Relaxed structures: F-43m InSb(110) on I4/mmm Sr4P2O(001)

3 cells of InSb(110) on 4 of Sr4P2O(001), with [001] along [1-10]; the film is strained by +3.9% and −2.0% in the plane and −1.1% along its normal. The learned potential PET-MAD placed the film on the substrate, for up to three pairs of terminations. DFT then relaxed up to 6 Å on each side of the interface, with the rest of the substrate held and the rest of the film rigid, and the same atoms of each slab alone.

The interface (30 In, 12 O, 24 P, 30 Sb and 48 Sr atoms), relaxed in r2SCAN+rVV10:
144
Lattice="4.796 4.796 0 -9.592 9.592 0 0 0 57.6" pbc="T T F"
Sr 0.003 0.01 6.533
Sr -4.793 4.806 6.533
Sr 0.003 4.806 6.533
Sr -4.793 9.601 6.533
P 2.391 2.393 7.1
P -2.404 7.189 7.1
P 2.391 7.189 7.1
P -2.404 11.985 7.1
O -0.001 4.795 9.126
O 4.795 4.795 9.126
O -4.797 9.591 9.126
O -0.001 9.591 9.126
Sr -0.003 2.398 9.246
Sr -2.399 4.796 9.243
Sr 2.397 4.796 9.243
Sr -4.799 7.194 9.246
Sr -0.003 7.194 9.246
Sr -7.195 9.592 9.243
Sr -2.399 9.592 9.243
Sr -4.799 11.99 9.246
P -2.398 2.398 11.454
P 2.398 2.398 11.454
P -7.194 7.194 11.454
P -2.398 7.194 11.454
Sr 0 0 12.09
Sr -4.796 4.796 12.09
Sr 0 4.796 12.09
Sr -4.796 9.592 12.09
Sr -2.398 2.398 14.482
Sr 2.398 2.398 14.482
Sr -7.194 7.194 14.482
Sr -2.398 7.194 14.482
P 0 0 15.118
P -4.796 4.796 15.118
P 0 4.796 15.118
P -4.796 9.592 15.118
O -2.398 2.398 17.273
Sr 0 2.398 17.273
O 2.398 2.398 17.273
Sr -2.398 4.796 17.273
Sr 2.398 4.796 17.273
O -7.194 7.194 17.273
Sr -4.796 7.194 17.273
O -2.398 7.194 17.273
Sr 0 7.194 17.273
Sr -7.194 9.592 17.273
Sr -2.398 9.592 17.273
Sr -4.796 11.99 17.273
P 0 0 19.427
P -4.796 4.796 19.427
P 0 4.796 19.427
P -4.796 9.592 19.427
Sr -2.398 2.398 20.064
Sr 2.398 2.398 20.064
Sr -7.194 7.194 20.064
Sr -2.398 7.194 20.064
Sr 0 0 22.455
Sr -4.796 4.796 22.455
Sr 0 4.796 22.455
Sr -4.796 9.592 22.455
P -2.398 2.398 23.092
P 2.398 2.398 23.092
P -7.194 7.194 23.092
P -2.398 7.194 23.092
O 0.002 0.001 25.113
Sr 2.393 4.788 25.102
Sr -4.805 11.985 25.105
Sr 0.027 2.389 25.236
Sr -4.754 7.221 25.233
Sr -7.2 9.619 25.238
O -4.805 9.6 25.237
Sr -2.373 4.841 25.253
O 0.009 4.785 25.269
Sr -0.014 7.201 25.415
Sr -2.39 9.581 25.382
O -4.773 4.82 25.461
P -7.114 12.059 27.148
P -2.429 7.201 27.258
P 2.484 6.938 27.605
P -2.641 12.074 27.604
Sr -4.989 14.192 27.85
Sr 0.264 4.614 28.1
Sr -4.569 5.065 28.107
Sr -4.929 9.819 28.085
Sb 1.303 1.321 30.319
In -1.588 1.912 30.287
In -7.681 8.02 30.285
Sb -1.937 4.676 30.577
Sb -4.922 7.67 30.598
In -4.453 5.144 31.609
Sb 2.142 5.229 32.639
Sb -4.378 11.76 32.636
In 2.336 2.354 32.745
In -0.625 5.527 32.913
In -4.075 8.996 32.923
Sb -1.322 8.284 32.983
Sb 1.2 1.216 35.105
In -1.606 1.607 35.104
Sb -1.998 4.413 35.105
In -4.803 4.805 35.104
Sb -5.195 7.611 35.105
In -8 8.002 35.104
In 2.391 2.407 37.387
Sb 1.999 5.213 37.388
In -0.806 5.604 37.387
Sb -1.198 8.41 37.388
In -4.004 8.801 37.387
Sb -4.396 11.607 37.388
Sb 1.2 1.216 39.671
In -1.606 1.607 39.67
Sb -1.998 4.413 39.671
In -4.803 4.805 39.67
Sb -5.195 7.611 39.671
In -8 8.002 39.67
In 2.391 2.407 41.953
Sb 1.999 5.213 41.954
In -0.806 5.604 41.953
Sb -1.198 8.41 41.954
In -4.004 8.801 41.953
Sb -4.396 11.607 41.954
Sb 1.2 1.216 44.237
In -1.606 1.607 44.236
Sb -1.998 4.413 44.237
In -4.803 4.805 44.236
Sb -5.195 7.611 44.237
In -8 8.002 44.236
In 2.391 2.407 46.519
Sb 1.999 5.213 46.519
In -0.806 5.604 46.519
Sb -1.198 8.41 46.519
In -4.004 8.801 46.519
Sb -4.396 11.607 46.519
Sb -2.022 4.37 48.777
Sb -5.219 7.567 48.777
Sb -8.416 10.764 48.777
In 3.165 6.36 48.858
In -0.032 9.557 48.858
In -3.229 12.754 48.858
In -0.461 5.929 50.49
In -3.659 9.127 50.49
In -6.856 12.324 50.49
Sb 2.137 5.329 51.316
Sb -1.06 8.526 51.316
Sb -4.258 11.724 51.316

The strained slab of F-43m InSb(110) alone (30 In and 30 Sb atoms), relaxed in r2SCAN+rVV10:
60
Lattice="4.796 4.796 0 -9.592 9.592 0 0 0 34.56" pbc="T T F"
Sb 1.518 1.556 6.762
Sb -1.678 4.754 6.761
Sb -4.877 7.95 6.763
In -1.081 2.156 7.603
In -4.277 5.352 7.603
In -7.475 8.55 7.604
In 2.535 2.577 9.218
In -0.663 5.774 9.218
In -3.86 8.971 9.219
Sb 2.147 5.387 9.319
Sb -1.05 8.584 9.319
Sb -4.247 11.781 9.319
Sb 1.379 1.436 11.572
In -1.426 1.828 11.571
Sb -1.818 4.634 11.572
In -4.623 5.025 11.571
Sb -5.015 7.831 11.572
In -7.82 8.222 11.571
In 2.571 2.627 13.854
Sb 2.179 5.433 13.855
In -0.626 5.824 13.854
Sb -1.019 8.63 13.855
In -3.824 9.022 13.854
Sb -4.216 11.828 13.855
Sb 1.379 1.436 16.138
In -1.426 1.828 16.137
Sb -1.818 4.634 16.138
In -4.623 5.025 16.137
Sb -5.015 7.831 16.138
In -7.82 8.222 16.137
In 2.571 2.627 18.42
Sb 2.179 5.433 18.421
In -0.626 5.824 18.42
Sb -1.019 8.63 18.421
In -3.824 9.022 18.42
Sb -4.216 11.828 18.421
Sb 1.379 1.436 20.703
In -1.426 1.828 20.703
Sb -1.818 4.634 20.703
In -4.623 5.025 20.703
Sb -5.015 7.831 20.703
In -7.82 8.222 20.703
In 2.571 2.627 22.986
Sb 2.179 5.433 22.986
In -0.626 5.824 22.986
Sb -1.019 8.63 22.986
In -3.824 9.022 22.986
Sb -4.216 11.828 22.986
Sb 1.355 1.392 25.244
Sb -1.842 4.59 25.244
Sb -5.039 7.787 25.244
In -1.451 1.784 25.325
In -4.648 4.981 25.325
In -7.845 8.179 25.325
In 2.916 2.952 26.957
In -0.281 6.149 26.957
In -3.479 9.347 26.957
Sb 2.317 5.549 27.783
Sb -0.88 8.746 27.783
Sb -4.078 11.944 27.783
